Relaxed surfaces of PtHg (P6/mmm)

Miller indices refer to the conventional cell with roughly a = 5.6 Å, c = 4.6 Å. A slab's termination, or an adsorbate's site, needn't be the most stable one. Unless it was free, the lattice is the bulk crystal's, which may come from another functional.

A (0001) slab (9 Hg and 9 Pt atoms), relaxed in r2SCAN with the first 6 atoms held:
18
Lattice="5.5951 0 0 -2.7975 4.8455 0 0 0 25.6999" pbc="T T F"
Hg 2.798 1.615 11.702
Hg 0 3.23 11.702
Hg 0 0 13.998
Pt 2.798 0 13.998
Pt -1.399 2.423 13.998
Pt 1.399 2.423 13.998
Hg 2.798 1.615 6.981
Hg 0 3.23 6.981
Hg 0 0 9.432
Pt 2.798 0 9.409
Pt -1.399 2.423 9.409
Pt 1.399 2.423 9.409
Hg 2.798 1.615 16.298
Hg 0 3.23 16.298
Pt 2.798 0 18.571
Pt -1.399 2.423 18.571
Pt 1.399 2.423 18.571
Hg 0 0 18.721

A (0001) slab (18 Hg and 18 Pt atoms), relaxed in r2SCAN:
36
Lattice="5.5951 0 0 0 9.691 0 0 0 27.9958" pbc="T T F"
Hg 0 6.48 7.046
Hg 2.798 8.056 7.046
Hg 0 0.021 9.356
Pt 2.798 0.044 9.391
Pt 0 4.802 9.391
Hg 2.798 4.825 9.356
Pt 1.399 7.268 9.42
Pt 4.196 7.268 9.42
Pt 1.399 2.423 9.459
Pt 4.196 2.423 9.459
Hg 2.798 1.6 11.714
Hg 0 3.246 11.714
Hg 0 6.45 11.692
Hg 2.798 8.087 11.692
Hg 0 0 13.998
Pt 2.798 0 13.998
Pt 1.399 2.423 14.013
Pt 4.196 2.423 14.013
Pt 0 4.845 13.998
Hg 2.798 4.845 13.998
Pt 1.399 7.268 13.983
Pt 4.196 7.268 13.983
Hg 2.798 1.604 16.304
Hg 0 3.241 16.304
Hg 0 6.445 16.282
Hg 2.798 8.091 16.282
Pt 1.399 7.268 18.537
Pt 4.196 7.268 18.537
Pt 1.399 2.423 18.576
Pt 4.196 2.423 18.576
Pt 0 4.889 18.605
Hg 2.798 4.866 18.64
Pt 2.798 9.647 18.605
Hg 0 9.67 18.64
Hg 2.798 1.635 20.95
Hg 0 3.211 20.95

A (10-10) slab (18 Hg and 18 Pt atoms), relaxed in r2SCAN:
36
Lattice="5.5951 0 0 0 9.1839 0 0 0 28.7564" pbc="T T F"
Hg 0 0 7.03
Pt 2.798 0 7.287
Hg 2.798 2.445 8.546
Hg 2.798 6.739 8.546
Pt 1.406 0 9.555
Pt 4.189 0 9.555
Pt 1.421 4.592 9.605
Pt 4.174 4.592 9.605
Hg 0 2.302 10.255
Hg 0 6.882 10.255
Pt 0 0 11.933
Hg 2.798 0 11.955
Pt 0 4.592 11.956
Hg 2.798 4.592 12.012
Hg 0 2.294 13.544
Hg 0 6.89 13.544
Pt 1.408 0 14.359
Pt 4.187 0 14.359
Pt 1.389 4.592 14.397
Pt 4.206 4.592 14.397
Hg 2.798 2.298 15.213
Hg 2.798 6.886 15.213
Hg 0 0 16.744
Pt 2.798 0 16.8
Hg 0 4.592 16.801
Pt 2.798 4.592 16.823
Hg 2.798 2.29 18.502
Hg 2.798 6.894 18.502
Pt 1.377 0 19.152
Pt 4.218 0 19.152
Pt 1.392 4.592 19.202
Pt 4.203 4.592 19.202
Hg 0 2.147 20.211
Hg 0 7.037 20.211
Pt 0 4.592 21.47
Hg 2.798 4.592 21.727

A (20-21) slab (15 Hg and 15 Pt atoms), relaxed in r2SCAN:
30
Lattice="5.5951 0 0 2.7975 10.3838 0 0 0 23.5054" pbc="T T F"
Hg 5.595 0.425 7.085
Hg 5.595 8.309 7.378
Pt 1.405 2.872 7.585
Pt 4.188 2.871 7.585
Pt 2.798 8.15 7.564
Hg 2.798 5.29 7.688
Hg 5.594 4.6 9.208
Hg 2.797 1.717 9.624
Pt 5.595 1.781 9.636
Pt 4.209 6.967 9.593
Pt 6.98 6.966 9.591
Hg 2.797 9.354 10.042
Hg 5.594 8.635 11.381
Pt 1.399 0.67 11.753
Pt 4.196 0.67 11.753
Hg 2.798 5.862 11.753
Pt 5.595 5.862 11.753
Hg 5.596 3.088 12.124
Hg 2.799 2.369 13.463
Pt 1.386 4.756 13.913
Pt 4.21 4.757 13.914
Pt 5.595 9.942 13.87
Hg 2.798 10.006 13.881
Hg 5.597 7.123 14.298
Hg 2.797 6.433 15.817
Pt 2.797 3.573 15.942
Pt 4.19 8.851 15.92
Pt 7.002 8.852 15.921
Hg 5.595 3.415 16.128
Hg 2.797 0.915 16.42

A (10-13) slab (48 Hg and 48 Pt atoms), relaxed in r2SCAN:
96
Lattice="5.5951 0 0 0 30.4889 0 0 0 25.8965" pbc="T T F"
Pt 1.388 27.873 7.284
Pt 4.207 27.873 7.284
Hg 0 3.63 7.54
Hg 2.798 18.809 7.574
Hg 2.798 25.596 7.701
Hg 2.798 2.219 7.934
Pt 0 25.645 7.86
Hg 0 10.739 8.03
Hg 0 17.356 7.978
Pt 2.798 10.473 8.086
Pt 1.395 23.43 8.593
Pt 4.2 23.43 8.593
Pt 1.363 8.269 8.683
Pt 4.232 8.269 8.683
Hg 2.798 29.673 8.849
Hg 0 14.295 8.909
Hg 2.798 5.988 9.235
Pt 0 5.978 9.293
Hg 0 21.168 9.253
Pt 2.798 21.185 9.311
Hg 2.798 12.8 9.41
Hg 0 28.166 9.556
Pt 1.403 3.713 10.042
Pt 4.192 3.713 10.042
Pt 1.398 18.91 10.068
Pt 4.197 18.91 10.068
Hg 0 24.999 10.485
Hg 2.798 9.68 10.646
Hg 0 1.404 10.733
Pt 2.798 1.383 10.684
Pt 0 16.604 10.762
Hg 2.798 16.602 10.762
Hg 2.798 23.43 10.99
Hg 0 8.177 11.079
Pt 1.396 14.292 11.431
Pt 4.199 14.292 11.431
Pt 1.416 29.604 11.463
Pt 4.179 29.604 11.463
Hg 0 5.139 12.003
Hg 2.798 20.367 12.017
Hg 0 11.993 12.212
Pt 2.798 12.02 12.23
Pt 0 27.283 12.178
Hg 2.798 27.263 12.156
Hg 2.798 3.575 12.479
Hg 0 18.874 12.487
Pt 1.391 24.942 12.883
Pt 4.204 24.942 12.883
Pt 1.391 9.697 13.013
Pt 4.204 9.697 13.013
Hg 2.798 0.574 13.418
Hg 0 15.764 13.41
Pt 0 7.355 13.718
Hg 2.798 7.375 13.74
Hg 0 22.646 13.684
Pt 2.798 22.619 13.667
Hg 2.798 14.272 13.88
Hg 0 29.499 13.894
Pt 1.416 5.035 14.433
Pt 4.179 5.035 14.433
Pt 1.396 20.347 14.465
Pt 4.199 20.347 14.465
Hg 0 26.462 14.817
Hg 2.798 11.208 14.907
Pt 0 18.035 15.135
Hg 2.798 18.037 15.134
Hg 0 2.746 15.163
Pt 2.798 2.767 15.212
Hg 2.798 24.958 15.25
Hg 0 9.64 15.412
Pt 1.398 15.728 15.828
Pt 4.197 15.728 15.828
Pt 1.403 0.436 15.854
Pt 4.192 0.436 15.854
Hg 0 6.473 16.34
Hg 2.798 21.838 16.487
Hg 0 13.47 16.644
Pt 2.798 13.453 16.586
Pt 0 28.66 16.604
Hg 2.798 28.651 16.661
Hg 2.798 4.965 17.048
Hg 0 20.343 16.987
Pt 1.363 26.37 17.213
Pt 4.232 26.37 17.213
Pt 1.395 11.208 17.303
Pt 4.2 11.208 17.303
Pt 2.798 24.166 17.81
Hg 0 17.282 17.918
Hg 0 23.9 17.866
Hg 2.798 1.931 17.963
Pt 0 8.993 18.036
Hg 2.798 9.042 18.195
Hg 2.798 15.829 18.322
Hg 0 0.519 18.356
Pt 1.388 6.765 18.613
Pt 4.207 6.765 18.613
